Relaxed structures: In0.25Ga0.75As/In0.75Ga0.25As on InP(001)

Each layer is strained to the substrate's lattice, and an alloy is one quasirandom cell.

A superlattice of the two layers (As48Ga22In26), relaxed in r2SCAN:
96
Lattice="8.3226 0 0 0 8.3226 0 0 0 35.1525" pbc="T T T"
Ga 4.193 4.162 0.721
Ga 8.284 4.16 0.704
Ga 4.204 8.321 0.714
In 8.286 8.319 0.65
As 2.166 0 2.042
As 2.073 4.161 1.987
As 6.167 0.006 2.207
As 6.242 4.156 2.15
Ga 6.23 6.232 3.537
In 2.092 2.095 3.565
Ga 6.228 2.092 3.576
In 2.093 6.227 3.563
As 4.252 2.088 5.043
As 8.23 2.078 5.023
As 4.274 6.233 5.006
As 8.211 6.244 4.986
Ga 4.213 4.179 6.361
Ga 8.266 4.18 6.356
Ga 4.215 8.303 6.367
Ga 8.269 8.304 6.362
As 2.088 4.251 7.631
As 2.08 8.231 7.652
As 6.244 0 7.788
As 6.23 4.162 7.768
In 2.098 2.09 9.115
Ga 6.231 2.093 9.126
Ga 2.097 6.228 9.096
Ga 6.234 6.231 9.12
As 8.316 6.167 10.439
As 8.219 2.159 10.528
As 4.179 6.247 10.502
As 4.271 2.075 10.588
Ga 4.21 4.181 11.894
Ga 8.267 4.185 11.89
Ga 4.219 8.303 11.919
In 8.268 8.301 11.964
As 2.076 4.164 13.137
As 2.2 0.001 13.279
As 6.237 4.187 13.344
As 6.122 8.307 13.483
In 2.112 2.131 14.759
Ga 6.202 2.129 14.771
In 2.115 6.195 14.761
Ga 6.202 6.202 14.802
As 8.225 2.088 16.162
As 8.232 6.238 16.169
As 4.253 2.203 16.267
As 4.248 6.123 16.276
In 4.192 0.002 17.695
In 8.286 0.001 17.734
Ga 4.206 4.163 17.743
In 8.296 4.163 17.748
As 2.199 4.173 19.165
As 6.137 4.164 19.233
As 2.1 8.311 19.239
As 6.217 8.321 19.304
In 2.151 2.098 20.765
In 6.178 2.099 20.818
In 2.153 6.224 20.815
In 6.182 6.225 20.829
As 0.015 2.091 22.246
As -0.001 6.234 22.291
As 4.15 2.08 22.461
As 4.177 6.242 22.506
Ga 4.172 0.021 23.845
In 8.303 0.023 23.823
Ga 4.173 4.139 23.84
In 8.302 4.141 23.823
As 2.179 0.001 25.25
As 2.173 4.159 25.23
As 6.133 0.097 25.331
As 6.142 4.067 25.312
In 2.127 2.092 26.797
Ga 6.176 2.094 26.788
In 2.143 6.229 26.795
In 6.186 6.232 26.793
As 8.217 2.077 28.17
As 4.251 2.159 28.331
As 0.005 6.249 28.268
As 4.163 6.159 28.429
In 8.308 0.028 29.801
Ga 4.178 4.136 29.797
In 8.313 4.136 29.784
In 4.173 0.023 29.858
As 2.19 4.13 31.236
As 6.139 4.155 31.246
As 2.064 0.018 31.386
As 6.257 0.002 31.398
In 2.126 2.124 32.916
In 6.207 2.129 32.879
In 2.125 6.188 32.871
In 6.207 6.189 32.871
As 8.307 2.206 34.402
As 8.314 6.112 34.388
As 4.189 2.084 34.526
As 4.181 6.236 34.512
